Relaxed structures from a DFT study of an adlayer of acac on Al-terminated RuAl(100)

They can include metastable forms and reference structures, such as a clean host or a free molecule. Learned potentials proposed many of the starting structures, and made any amorphous part.

A slab (Al48C20H28O8Ru36), relaxed in rev-vdW-DF2 with the first 48 atoms held:
140
Lattice="10.7907 0 0 -4.1503 9.9606 0 0 0 30" pbc="T T F"
Al 0 0 6
Al 4.15 0.83 6
Al 8.3 1.66 6
Al 1.66 2.49 6
Al 5.81 3.32 6
Al -0.83 4.15 6
Al 3.32 4.98 6
Al 7.471 5.81 6
Al 0.83 6.64 6
Al 4.98 7.471 6
Al -1.66 8.3 6
Al 2.49 9.131 6
Ru 2.075 0.415 7.496
Ru 6.225 1.245 7.496
Ru -0.415 2.075 7.496
Ru 3.735 2.905 7.496
Ru 7.886 3.735 7.496
Ru 1.245 4.565 7.496
Ru 5.395 5.395 7.496
Ru -1.245 6.225 7.496
Ru 2.905 7.056 7.496
Ru 7.055 7.886 7.496
Ru 0.415 8.716 7.496
Ru 4.565 9.546 7.496
Al 0 0 8.993
Al 4.15 0.83 8.993
Al 8.3 1.66 8.993
Al 1.66 2.49 8.993
Al 5.81 3.32 8.993
Al -0.83 4.15 8.993
Al 3.32 4.98 8.993
Al 7.471 5.81 8.993
Al 0.83 6.64 8.993
Al 4.98 7.471 8.993
Al -1.66 8.3 8.993
Al 2.49 9.131 8.993
Ru 2.075 0.415 10.489
Ru 6.225 1.245 10.489
Ru -0.415 2.075 10.489
Ru 3.735 2.905 10.489
Ru 7.886 3.735 10.489
Ru 1.245 4.565 10.489
Ru 5.395 5.395 10.489
Ru -1.245 6.225 10.489
Ru 2.905 7.056 10.489
Ru 7.055 7.886 10.489
Ru 0.415 8.716 10.489
Ru 4.565 9.546 10.489
Al 4.16 0.832 12.003
Al 8.281 1.643 12.003
Al 1.654 2.497 11.978
Al 5.811 3.283 11.975
Al -0.817 4.149 11.967
Al 3.316 4.987 11.976
Al 7.482 5.815 11.97
Al 0.827 6.655 11.999
Al 4.972 7.498 11.987
Al -1.653 8.308 11.979
Al 2.498 9.137 12.005
Al 6.631 9.944 11.99
Ru 5.397 5.411 13.44
Ru 2.056 0.447 13.516
Ru -0.416 2.043 13.501
Ru 3.708 2.909 13.522
Ru 7.889 3.729 13.504
Ru 1.286 4.585 13.52
Ru -1.262 6.22 13.519
Ru 2.922 7.07 13.538
Ru 7.031 7.875 13.524
Ru 6.23 1.197 13.614
Ru 0.442 8.742 13.559
Ru 4.567 9.539 13.571
Al 5.797 3.332 14.727
Al -0.804 4.137 14.727
Al -1.675 8.319 14.728
Al 8.326 1.668 14.945
Al 1.629 2.515 14.921
Al 3.387 5.002 14.905
Al 7.426 5.788 14.89
Al 0.821 6.637 14.884
Al 4.109 0.85 14.962
Al 5.003 7.451 14.995
Al 2.524 9.086 15.041
Al 6.64 9.946 14.957
O 1.332 2.776 16.706
O 3.604 5.154 16.745
O 7.136 5.659 16.724
O 0.924 6.805 16.679
O 3.698 1.041 16.756
O 8.531 1.671 16.752
O -4.028 9.86 16.784
O 2.736 9.04 16.892
C 5.128 7.045 17.042
C 4.098 6.065 17.517
C 6.344 6.303 17.52
H -1.674 7.468 17.459
H 5.043 7.966 17.644
H 6.031 1.575 17.68
C 0.429 7.342 17.746
C 3.911 1.737 17.822
C 9.015 1.986 17.9
C 1.764 3.023 17.891
H 8.564 4.064 17.92
C 0.109 0.311 18.003
H -1.12 5.883 17.975
C -0.956 6.957 18.13
C 2.386 8.827 18.115
H 1.086 4.985 18.154
C 2.953 2.539 18.44
C 10.052 1.294 18.534
C 5.254 1.65 18.457
C 1.187 8.206 18.523
H -2.022 9.747 18.451
H 7.303 3.077 18.599
C 8.393 3.181 18.561
H -0.098 3.765 18.615
C 0.962 4.019 18.664
C -3.021 9.631 18.9
H 2.581 6.008 19.021
C 3.675 5.986 18.953
C 6.641 6.13 18.984
H -3.223 8.553 18.962
H 4.32 8.968 19.037
H 7.547 0.483 19.131
H 5.3 0.73 19.057
H 5.44 2.504 19.121
H 7.722 6.048 19.149
H -1.188 7.245 19.164
C 3.299 9.352 19.186
H 3.225 2.944 19.415
H 4.009 5.031 19.401
H 6.194 5.197 19.383
H -0.533 1.583 19.566
H 8.778 3.37 19.572
H 4.079 6.806 19.554
H 6.237 6.955 19.587
H 0.859 8.379 19.55
H 1.278 4.107 19.712
H 1.13 0.098 19.911
H 2.95 9.068 20.189

A slab (Al48C25H35O10Ru36), relaxed in rev-vdW-DF2 with the first 48 atoms held:
154
Lattice="10.7907 0 0 -4.1503 9.9606 0 0 0 30" pbc="T T F"
Al 0 0 6
Al 4.15 0.83 6
Al 8.3 1.66 6
Al 1.66 2.49 6
Al 5.81 3.32 6
Al -0.83 4.15 6
Al 3.32 4.98 6
Al 7.471 5.81 6
Al 0.83 6.64 6
Al 4.98 7.471 6
Al -1.66 8.3 6
Al 2.49 9.131 6
Ru 2.075 0.415 7.496
Ru 6.225 1.245 7.496
Ru -0.415 2.075 7.496
Ru 3.735 2.905 7.496
Ru 7.886 3.735 7.496
Ru 1.245 4.565 7.496
Ru 5.395 5.395 7.496
Ru -1.245 6.225 7.496
Ru 2.905 7.056 7.496
Ru 7.055 7.886 7.496
Ru 0.415 8.716 7.496
Ru 4.565 9.546 7.496
Al 0 0 8.993
Al 4.15 0.83 8.993
Al 8.3 1.66 8.993
Al 1.66 2.49 8.993
Al 5.81 3.32 8.993
Al -0.83 4.15 8.993
Al 3.32 4.98 8.993
Al 7.471 5.81 8.993
Al 0.83 6.64 8.993
Al 4.98 7.471 8.993
Al -1.66 8.3 8.993
Al 2.49 9.131 8.993
Ru 2.075 0.415 10.489
Ru 6.225 1.245 10.489
Ru -0.415 2.075 10.489
Ru 3.735 2.905 10.489
Ru 7.886 3.735 10.489
Ru 1.245 4.565 10.489
Ru 5.395 5.395 10.489
Ru -1.245 6.225 10.489
Ru 2.905 7.056 10.489
Ru 7.055 7.886 10.489
Ru 0.415 8.716 10.489
Ru 4.565 9.546 10.489
Al -0.014 0.036 11.988
Al 4.146 0.82 11.989
Al 8.274 1.646 11.998
Al 1.663 2.447 11.973
Al 5.832 3.317 12.017
Al -0.886 4.135 11.967
Al 3.36 4.986 11.975
Al 7.478 5.789 11.99
Al 0.835 6.695 11.968
Al 4.982 7.463 11.973
Al -1.64 8.295 11.992
Al 2.483 9.143 11.996
Ru 1.219 4.589 13.352
Ru 7.037 7.93 13.435
Ru 6.226 1.217 13.549
Ru -0.462 2.115 13.493
Ru 3.728 2.913 13.505
Ru -1.192 6.157 13.513
Ru 2.937 7.075 13.476
Ru 2.051 0.391 13.572
Ru 7.893 3.706 13.609
Ru 5.435 5.401 13.569
Ru 0.403 8.706 13.568
Ru 4.571 9.518 13.572
Al 4.137 0.838 14.82
Al 1.617 2.547 14.783
Al 3.339 5.012 14.819
Al 7.516 5.878 14.808
Al 8.294 1.608 14.948
Al 0.88 6.636 14.916
Al -1.686 8.21 14.865
Al -0.009 0.087 14.975
Al 5.783 3.276 14.982
Al 5.022 7.474 14.964
Al 2.475 9.06 14.965
Al -0.883 4.164 15.192
O 0.796 3.693 16.032
O -2.593 7.421 16.369
O 3.259 5.158 16.568
O 8.241 1.294 16.73
O 0.326 0.19 16.807
O 5.489 2.808 16.758
O 5.162 7.718 16.806
O -1.637 4.465 16.871
C 1.228 6.497 16.94
O 2.268 8.682 16.853
H 3.187 2.949 17.128
H 1.788 1.875 17.295
H 5.203 5.402 17.346
C 1.298 3.957 17.364
H 6.915 4.892 17.45
C 2.154 5.286 17.384
H 0.307 6.234 17.476
C 1.669 7.773 17.515
C 2.235 2.807 17.648
C -2.662 7.483 17.675
C 5.449 3.42 17.904
C 5.927 4.816 17.929
H -0.756 8.339 17.872
C 0.114 0.56 18.03
C 8.464 1.139 17.974
C 5.642 7.711 17.992
C -1.116 4.26 18.092
H 6.443 0.643 18.316
O 4.195 0.764 18.305
C 0.188 4.021 18.35
C 6.958 7.466 18.392
C -1.402 7.64 18.418
H -0.901 6.664 18.483
H 2.174 0.171 18.613
C 9.725 1.048 18.56
H 2.433 2.709 18.716
C 2.665 5.429 18.826
H 3.816 8.459 18.756
C 7.301 1.004 18.885
H 3.297 6.309 18.881
H 5.983 5.202 18.951
C 1.378 8.102 18.959
H 0.804 9.04 18.982
C 1.199 0.373 19.061
C 4.976 2.857 19.085
H 7.883 3.619 19.113
H 3.28 4.56 19.083
C 4.751 8.069 19.142
C 4.417 1.56 19.246
H 7.033 1.977 19.31
C 8.72 4.31 19.255
H 0.463 3.825 19.387
H 8.281 5.311 19.372
H -1.554 8.011 19.437
H 0.831 7.303 19.461
H 7.093 7.469 19.474
H 2.296 8.284 19.526
H 9.729 1.167 19.646
H 1.857 5.521 19.56
H 7.526 0.344 19.732
H 1.269 1.281 19.675
H -3.225 9.516 19.742
H 4.578 7.192 19.785
H 5.23 8.832 19.768
H 5.072 3.474 19.981
H -1.55 4.047 20.186
H 3.442 0.273 20.7
C 4.136 1.122 20.68
H 5.084 0.801 21.147
H 3.736 1.945 21.291

A slab (Al48C25H35O10Ru36), relaxed in rev-vdW-DF2 with the first 48 atoms held:
154
Lattice="10.7907 0 0 -4.1503 9.9606 0 0 0 30" pbc="T T F"
Al 0 0 6
Al 4.15 0.83 6
Al 8.3 1.66 6
Al 1.66 2.49 6
Al 5.81 3.32 6
Al -0.83 4.15 6
Al 3.32 4.98 6
Al 7.471 5.81 6
Al 0.83 6.64 6
Al 4.98 7.471 6
Al -1.66 8.3 6
Al 2.49 9.131 6
Ru 2.075 0.415 7.496
Ru 6.225 1.245 7.496
Ru -0.415 2.075 7.496
Ru 3.735 2.905 7.496
Ru 7.886 3.735 7.496
Ru 1.245 4.565 7.496
Ru 5.395 5.395 7.496
Ru -1.245 6.225 7.496
Ru 2.905 7.056 7.496
Ru 7.055 7.886 7.496
Ru 0.415 8.716 7.496
Ru 4.565 9.546 7.496
Al 0 0 8.993
Al 4.15 0.83 8.993
Al 8.3 1.66 8.993
Al 1.66 2.49 8.993
Al 5.81 3.32 8.993
Al -0.83 4.15 8.993
Al 3.32 4.98 8.993
Al 7.471 5.81 8.993
Al 0.83 6.64 8.993
Al 4.98 7.471 8.993
Al -1.66 8.3 8.993
Al 2.49 9.131 8.993
Ru 2.075 0.415 10.489
Ru 6.225 1.245 10.489
Ru -0.415 2.075 10.489
Ru 3.735 2.905 10.489
Ru 7.886 3.735 10.489
Ru 1.245 4.565 10.489
Ru 5.395 5.395 10.489
Ru -1.245 6.225 10.489
Ru 2.905 7.056 10.489
Ru 7.055 7.886 10.489
Ru 0.415 8.716 10.489
Ru 4.565 9.546 10.489
Al 0.009 0.018 11.985
Al 4.147 0.821 11.975
Al 8.311 1.673 11.995
Al 1.657 2.495 12.001
Al 5.815 3.329 11.993
Al -0.833 4.142 11.99
Al 3.317 4.986 11.981
Al 7.471 5.802 12
Al 0.847 6.621 11.985
Al 4.978 7.437 11.986
Al -1.67 8.313 11.984
Al 2.477 9.142 11.972
Ru 2.054 0.431 13.547
Ru 6.245 1.27 13.519
Ru 3.738 2.901 13.519
Ru 7.89 3.735 13.549
Ru -1.224 6.229 13.488
Ru 2.899 7.089 13.525
Ru 7.029 7.881 13.509
Ru 0.422 8.669 13.515
Ru 4.569 9.526 13.461
Ru -0.417 2.096 13.551
Ru 1.216 4.553 13.567
Ru 5.423 5.375 13.563
Al 4.165 0.763 14.73
Al 3.31 5.006 14.72
Al -1.677 8.285 14.835
Al 8.334 1.626 14.945
Al -0.871 4.194 14.926
Al 7.499 5.842 14.948
Al 4.967 7.451 14.944
Al 2.515 9.164 14.856
Al 6.599 9.946 14.865
Al 1.603 2.481 14.99
Al 5.892 3.307 14.973
Al 0.847 6.648 14.989
H 3.822 2.604 16.13
O 10.577 0.11 16.736
O -1.875 8.15 16.671
O 2.644 9.38 16.702
O -1.127 4.386 16.805
O 0.899 6.609 16.799
O 4.978 7.614 16.76
O 1.561 2.479 16.921
O 6.03 3.161 16.9
C 8.418 1.215 17.031
H 4.673 5.089 17.107
C 7.829 6 17.055
C 3.845 2.504 17.221
H 3.032 5.787 17.203
C 7.367 0.238 17.472
C 9.762 0.729 17.47
C -2.003 4.958 17.52
C -2.481 7.367 17.451
H 8.229 2.094 17.671
C 5.092 2.821 17.743
C 3.999 5.691 17.733
H 6.936 5.837 17.69
C 2.552 2.485 17.755
H 0.26 8.871 17.757
C 4.595 7.043 17.878
C 0.72 6.851 18.074
H 0.895 4.748 18.327
C 0.398 8.111 18.529
H 3.818 5.182 18.681
C -2.767 7.874 18.82
C 6.897 0.221 18.884
H 5.831 0.482 18.923
C 10.202 1.041 18.862
H 7.749 3.803 18.926
C 8.628 4.461 18.923
H 5.12 8.761 18.881
H -2.406 8.901 18.934
H -0.574 2.135 18.964
C 0.914 5.644 18.956
H 6.94 7.807 19.015
H 0.409 0.639 19.056
C 4.763 7.749 19.05
C 2.274 2.533 19.226
C 5.395 2.892 19.208
H -1.291 3.891 19.256
H 2.803 9.151 19.256
H 6.452 2.699 19.401
H 1.229 2.77 19.425
H 1.882 5.696 19.472
H 9.504 0.659 19.623
H 7.469 0.873 19.55
H 5.176 3.905 19.577
H 8.412 5.269 19.636
H -2.282 7.247 19.584
H 2.539 1.563 19.681
H 2.9 3.291 19.714
H 0.15 5.566 19.738
H 4.806 2.17 19.784
C 0.181 8.605 19.862
O -0.197 9.791 20.017
C 4.554 7.514 20.463
H 3.487 5.595 20.636
H 5.237 5.52 20.931
C 4.336 6.139 21.072
H 1.409 7.286 21.1
C 0.428 7.783 21.115
H -0.336 6.998 21.241
O 4.638 8.484 21.238
H 0.375 8.456 21.978
H 4.162 6.263 22.148

A slab (Al48C25H35O10Ru36), relaxed in rev-vdW-DF2 with the first 48 atoms held:
154
Lattice="10.7907 0 0 -4.1503 9.9606 0 0 0 30" pbc="T T F"
Al 0 0 6
Al 4.15 0.83 6
Al 8.3 1.66 6
Al 1.66 2.49 6
Al 5.81 3.32 6
Al -0.83 4.15 6
Al 3.32 4.98 6
Al 7.471 5.81 6
Al 0.83 6.64 6
Al 4.98 7.471 6
Al -1.66 8.3 6
Al 2.49 9.131 6
Ru 2.075 0.415 7.496
Ru 6.225 1.245 7.496
Ru -0.415 2.075 7.496
Ru 3.735 2.905 7.496
Ru 7.886 3.735 7.496
Ru 1.245 4.565 7.496
Ru 5.395 5.395 7.496
Ru -1.245 6.225 7.496
Ru 2.905 7.056 7.496
Ru 7.055 7.886 7.496
Ru 0.415 8.716 7.496
Ru 4.565 9.546 7.496
Al 0 0 8.993
Al 4.15 0.83 8.993
Al 8.3 1.66 8.993
Al 1.66 2.49 8.993
Al 5.81 3.32 8.993
Al -0.83 4.15 8.993
Al 3.32 4.98 8.993
Al 7.471 5.81 8.993
Al 0.83 6.64 8.993
Al 4.98 7.471 8.993
Al -1.66 8.3 8.993
Al 2.49 9.131 8.993
Ru 2.075 0.415 10.489
Ru 6.225 1.245 10.489
Ru -0.415 2.075 10.489
Ru 3.735 2.905 10.489
Ru 7.886 3.735 10.489
Ru 1.245 4.565 10.489
Ru 5.395 5.395 10.489
Ru -1.245 6.225 10.489
Ru 2.905 7.056 10.489
Ru 7.055 7.886 10.489
Ru 0.415 8.716 10.489
Ru 4.565 9.546 10.489
Al -0.002 0.011 11.997
Al 4.144 0.828 11.991
Al 8.275 1.638 11.982
Al 1.668 2.448 11.976
Al 5.824 3.315 12.006
Al -0.881 4.156 11.976
Al 3.35 4.98 11.968
Al 7.479 5.799 11.987
Al 0.827 6.69 11.973
Al 5.015 7.474 11.983
Al -1.65 8.297 11.995
Al 2.477 9.146 11.992
Ru 1.222 4.591 13.361
Ru 6.224 1.227 13.546
Ru -0.459 2.111 13.478
Ru 3.725 2.923 13.518
Ru 5.406 5.391 13.541
Ru -1.198 6.194 13.544
Ru 2.943 7.075 13.459
Ru 7.087 7.922 13.51
Ru 4.571 9.532 13.55
Ru 2.063 0.389 13.573
Ru 7.896 3.678 13.569
Ru 0.384 8.71 13.556
Al 7.49 5.8 14.742
Al 4.142 0.841 14.819
Al 1.616 2.537 14.782
Al 3.33 5.027 14.84
Al 8.296 1.604 14.947
Al 0.875 6.656 14.913
Al 5.057 7.488 14.914
Al 2.475 9.07 14.918
Al -0.002 0.078 14.976
Al 5.788 3.283 14.98
Al -1.691 8.231 15.009
Al -0.881 4.185 15.15
O 0.796 3.723 15.998
O 3.214 5.258 16.584
O 8.311 1.366 16.735
O 5.356 7.795 16.691
O 0.351 0.282 16.79
O 5.512 2.858 16.767
O -1.644 4.533 16.806
O -1.836 7.945 16.823
O 2.317 8.689 16.78
C 1.175 6.556 16.941
H 3.194 3.036 17.115
H 1.826 1.921 17.272
C 1.274 3.992 17.341
H 6.843 5.021 17.379
C 2.092 5.343 17.395
H 5.107 5.465 17.369
H 0.228 6.367 17.469
C 1.691 7.826 17.477
C 2.243 2.866 17.628
C 5.457 3.489 17.902
C 5.884 4.903 17.906
C 5.814 7.767 17.881
C 0.144 0.576 18.033
C 8.496 1.143 17.978
C -1.155 4.255 18.027
C -2.351 7.618 17.957
H 6.449 0.711 18.262
C 0.141 4.001 18.304
O 4.224 0.824 18.351
C 7.107 7.532 18.351
H 2.215 0.187 18.576
C 9.739 0.993 18.585
H 3.909 8.345 18.575
H 2.44 2.77 18.696
C 7.311 1.013 18.859
H 7.806 3.564 18.907
H 5.982 5.283 18.927
C 2.569 5.455 18.855
H -0.694 6.629 18.923
C 1.48 8.212 18.905
H 0.81 9.09 18.883
C 1.251 0.401 19.042
H 3.133 6.372 18.991
C 4.841 7.99 19.001
C 5.002 2.932 19.095
C 8.641 4.227 19.149
H 3.234 4.616 19.086
C -1.402 7.444 19.11
H -0.847 8.377 19.23
C 4.453 1.633 19.279
H 7.069 1.971 19.333
H 0.385 3.735 19.334
H 8.205 5.22 19.32
H 7.052 7.369 19.428
H 2.402 8.562 19.37
H 1.062 7.412 19.511
H 1.339 1.323 19.636
H 1.733 5.451 19.566
H 4.686 7.052 19.553
H 7.506 0.307 19.675
H 9.728 1.051 19.676
H 5.226 8.728 19.716
H -3.163 9.56 19.745
H 5.094 3.564 19.98
H -1.923 7.229 20.05
H 9.114 3.885 20.08
C 4.195 1.202 20.718
H 3.408 0.439 20.76
H 5.12 0.754 21.122
H 3.929 2.048 21.369

A slab (Al48C25H35O10Ru36), relaxed in rev-vdW-DF2 with the first 48 atoms held:
154
Lattice="10.7907 0 0 -4.1503 9.9606 0 0 0 30" pbc="T T F"
Al 0 0 6
Al 4.15 0.83 6
Al 8.3 1.66 6
Al 1.66 2.49 6
Al 5.81 3.32 6
Al -0.83 4.15 6
Al 3.32 4.98 6
Al 7.471 5.81 6
Al 0.83 6.64 6
Al 4.98 7.471 6
Al -1.66 8.3 6
Al 2.49 9.131 6
Ru 2.075 0.415 7.496
Ru 6.225 1.245 7.496
Ru -0.415 2.075 7.496
Ru 3.735 2.905 7.496
Ru 7.886 3.735 7.496
Ru 1.245 4.565 7.496
Ru 5.395 5.395 7.496
Ru -1.245 6.225 7.496
Ru 2.905 7.056 7.496
Ru 7.055 7.886 7.496
Ru 0.415 8.716 7.496
Ru 4.565 9.546 7.496
Al 0 0 8.993
Al 4.15 0.83 8.993
Al 8.3 1.66 8.993
Al 1.66 2.49 8.993
Al 5.81 3.32 8.993
Al -0.83 4.15 8.993
Al 3.32 4.98 8.993
Al 7.471 5.81 8.993
Al 0.83 6.64 8.993
Al 4.98 7.471 8.993
Al -1.66 8.3 8.993
Al 2.49 9.131 8.993
Ru 2.075 0.415 10.489
Ru 6.225 1.245 10.489
Ru -0.415 2.075 10.489
Ru 3.735 2.905 10.489
Ru 7.886 3.735 10.489
Ru 1.245 4.565 10.489
Ru 5.395 5.395 10.489
Ru -1.245 6.225 10.489
Ru 2.905 7.056 10.489
Ru 7.055 7.886 10.489
Ru 0.415 8.716 10.489
Ru 4.565 9.546 10.489
Al 0.001 0.015 11.979
Al 4.156 0.816 11.979
Al 8.295 1.669 11.995
Al 1.661 2.488 11.975
Al 5.813 3.328 11.989
Al -0.853 4.142 11.986
Al 3.323 4.99 11.982
Al 7.474 5.803 12.002
Al 0.853 6.64 11.986
Al 4.978 7.448 11.992
Al -1.654 8.304 11.979
Al 2.476 9.141 11.99
Ru 2.058 0.395 13.52
Ru 6.235 1.274 13.546
Ru -0.444 2.092 13.531
Ru 3.761 2.906 13.515
Ru 1.208 4.566 13.517
Ru -1.223 6.228 13.489
Ru 7.053 7.894 13.503
Ru 0.426 8.671 13.549
Ru 4.569 9.536 13.479
Ru 7.85 3.732 13.559
Ru 5.432 5.395 13.556
Ru 2.914 7.082 13.554
Al 3.319 4.987 14.737
Al 4.151 0.785 14.751
Al 1.657 2.484 14.755
Al 10.753 0.004 14.881
Al -0.901 4.177 14.899
Al 5.013 7.473 14.945
Al -1.663 8.275 14.877
Al 2.519 9.155 14.887
Al 8.291 1.633 14.96
Al 5.813 3.338 15.03
Al 7.514 5.857 14.97
Al 0.849 6.604 14.982
O 10.584 0.357 16.711
O 5.378 7.754 16.698
O -1.771 8.131 16.727
H 3.883 1.934 16.766
O -1.242 4.254 16.769
O 0.819 6.484 16.765
O 2.705 9.29 16.76
O 5.876 3.507 16.884
C 7.88 6.004 17.04
C 8.351 1.24 17.075
C 9.768 0.97 17.45
H 3.112 6.702 17.375
C 7.393 0.173 17.523
C -2.022 4.913 17.525
H 4.408 5.501 17.512
C -2.327 7.321 17.511
H 0.729 3.995 17.634
H 8.062 2.101 17.703
H 2.398 4.507 17.672
H 6.971 5.898 17.663
C 4.148 2.199 17.796
C 5.176 3.099 17.927
C 4.96 7.491 17.923
C 0.982 6.082 18.006
C 3.969 6.393 17.99
C 1.425 4.656 18.164
O 2.419 0.771 18.298
H -0.339 2.604 18.568
H 0.545 8.01 18.64
C -0.488 1.526 18.725
H 6.175 8.996 18.671
C 3.311 1.511 18.751
C 6.913 0.19 18.938
H 6.055 0.885 18.965
H 0.484 1.08 18.96
C 8.766 4.523 18.975
H 3.624 6.15 18.996
C 0.793 7.009 19.007
C -2.353 7.692 18.952
C 5.444 8.248 18.962
H 8.439 3.48 19.094
H 6.034 4.686 19.074
H -2.306 8.784 19.063
C 5.579 3.705 19.246
H 1.52 4.331 19.204
H 2.382 9.168 19.239
H -0.998 4.58 19.366
H -1.441 7.283 19.417
H 7.573 7.271 19.474
H 7.672 0.543 19.646
H 9.607 1.393 19.565
H 8.126 5.165 19.583
H 6.317 3.075 19.77
H 4.721 3.828 19.915
C 3.47 1.617 20.255
C 5.2 8.269 20.395
C 0.883 6.951 20.452
H 4.514 1.533 20.586
H 3.083 2.586 20.615
H 2.886 0.816 20.724
H 4.668 6.188 20.808
H 0.361 4.895 21.009
H 2.104 5.23 21.018
H 3.332 7.363 20.956
C 4.407 7.208 21.127
O 0.753 8.007 21.096
O 5.673 9.21 21.053
C 1.116 5.664 21.234
H 4.596 7.32 22.201
H 1.067 5.907 22.302

A slab (Al48C30H42O12Ru36), relaxed in rev-vdW-DF2 with the first 48 atoms held:
168
Lattice="10.7907 0 0 -4.1503 9.9606 0 0 0 30" pbc="T T F"
Al 0 0 6
Al 4.15 0.83 6
Al 8.3 1.66 6
Al 1.66 2.49 6
Al 5.81 3.32 6
Al -0.83 4.15 6
Al 3.32 4.98 6
Al 7.471 5.81 6
Al 0.83 6.64 6
Al 4.98 7.471 6
Al -1.66 8.3 6
Al 2.49 9.131 6
Ru 2.075 0.415 7.496
Ru 6.225 1.245 7.496
Ru -0.415 2.075 7.496
Ru 3.735 2.905 7.496
Ru 7.886 3.735 7.496
Ru 1.245 4.565 7.496
Ru 5.395 5.395 7.496
Ru -1.245 6.225 7.496
Ru 2.905 7.056 7.496
Ru 7.055 7.886 7.496
Ru 0.415 8.716 7.496
Ru 4.565 9.546 7.496
Al 0 0 8.993
Al 4.15 0.83 8.993
Al 8.3 1.66 8.993
Al 1.66 2.49 8.993
Al 5.81 3.32 8.993
Al -0.83 4.15 8.993
Al 3.32 4.98 8.993
Al 7.471 5.81 8.993
Al 0.83 6.64 8.993
Al 4.98 7.471 8.993
Al -1.66 8.3 8.993
Al 2.49 9.131 8.993
Ru 2.075 0.415 10.489
Ru 6.225 1.245 10.489
Ru -0.415 2.075 10.489
Ru 3.735 2.905 10.489
Ru 7.886 3.735 10.489
Ru 1.245 4.565 10.489
Ru 5.395 5.395 10.489
Ru -1.245 6.225 10.489
Ru 2.905 7.056 10.489
Ru 7.055 7.886 10.489
Ru 0.415 8.716 10.489
Ru 4.565 9.546 10.489
Al 0.017 0.009 11.979
Al 4.126 0.788 11.977
Al 8.305 1.671 11.993
Al 1.666 2.507 11.973
Al 5.828 3.33 11.978
Al -0.854 4.11 11.978
Al 3.324 4.992 11.992
Al 7.478 5.827 11.973
Al 0.847 6.649 11.979
Al 4.956 7.431 11.978
Al -1.656 8.312 11.993
Al 2.498 9.146 11.973
Ru 6.158 1.236 13.5
Ru 3.773 2.866 13.481
Ru 1.177 4.56 13.504
Ru -1.206 6.185 13.486
Ru 6.989 7.88 13.502
Ru 4.604 9.506 13.488
Ru 2.065 0.484 13.551
Ru -0.364 2.056 13.559
Ru 7.873 3.801 13.551
Ru 5.447 5.378 13.559
Ru 2.893 7.123 13.55
Ru 0.466 8.695 13.559
Al 8.236 1.697 14.717
Al 3.26 5.019 14.713
Al -1.723 8.34 14.715
Al 1.756 2.595 14.948
Al 7.564 5.913 14.946
Al 2.582 9.232 14.95
Al 4.103 0.724 15.008
Al 5.824 3.268 14.956
Al -0.881 4.042 15.008
Al 0.848 6.59 14.965
Al 4.932 7.37 15.008
Al -4.131 9.914 14.96
H 9.131 1.172 16.273
H 4.176 4.542 16.271
H -0.815 7.828 16.266
O 5.447 2.875 16.701
O 2.169 3.06 16.712
O 0.487 6.211 16.719
O 7.954 6.361 16.718
O 6.317 9.546 16.716
O 2.956 9.676 16.728
O 3.888 0.303 16.885
O -1.098 3.614 16.88
O 4.724 6.97 16.885
C 8.395 1.652 16.963
C 3.439 5.003 16.971
C -1.556 8.301 16.956
C 7.495 0.681 17.489
C 2.54 4.027 17.482
C -2.45 7.327 17.481
C 9.054 2.752 17.601
C 4.088 6.107 17.609
C -0.903 9.399 17.599
H 1.658 0.898 17.707
H 0.338 1.98 17.693
H 7.444 4.159 17.668
H 6.142 5.264 17.675
H 2.451 7.498 17.735
H 1.144 8.595 17.785
C 5.538 3.274 17.96
C 0.551 6.59 17.985
C 6.398 9.945 17.975
C 0.709 1.09 18.211
C 6.506 4.366 18.186
C 1.511 7.679 18.258
H 3.949 2.05 18.449
H -1.045 5.352 18.423
H 4.823 8.699 18.447
H 5.803 0.607 18.705
H 0.823 3.951 18.657
H 6.638 7.334 18.679
C 6.884 0.686 18.841
C 1.901 4.028 18.821
C 7.721 7.336 18.829
C 4.678 2.734 18.882
C -0.326 6.03 18.881
C 5.539 9.389 18.891
C 9.162 2.896 19.093
C 4.205 6.259 19.099
C -0.809 9.529 19.094
H 6.688 4.61 19.234
H 0.873 1.341 19.261
H 1.689 7.883 19.316
H 4.243 0.116 19.374
H 7.094 1.579 19.427
H 2.232 3.15 19.4
H -0.634 3.268 19.352
H 2.093 4.921 19.412
H 8.002 6.425 19.38
H 5.251 6.465 19.35
H -2.808 8.198 19.44
H 3.075 9.768 19.413
H 2.514 0.138 19.532
H 8.475 3.64 19.513
H 3.656 7.121 19.503
H 9.005 1.938 19.593
H 3.905 5.351 19.625
H -0.794 8.537 19.556
C 4.58 2.84 20.323
C -0.438 6.095 20.324
C 5.434 9.478 20.331
O 3.588 2.329 20.881
H 6.657 3.212 20.93
O -1.438 5.573 20.859
O 4.444 8.951 20.881
H 1.637 6.455 20.951
H -3.289 9.847 20.966
H 5.572 4.597 21.14
C 10.622 0.176 21.222
H -0.222 1.275 21.163
C 5.63 3.498 21.199
C 0.607 6.72 21.232
H 0.538 7.82 21.227
H 5.435 3.206 22.237
H 0.412 6.377 22.254
H 6.264 9.844 22.257
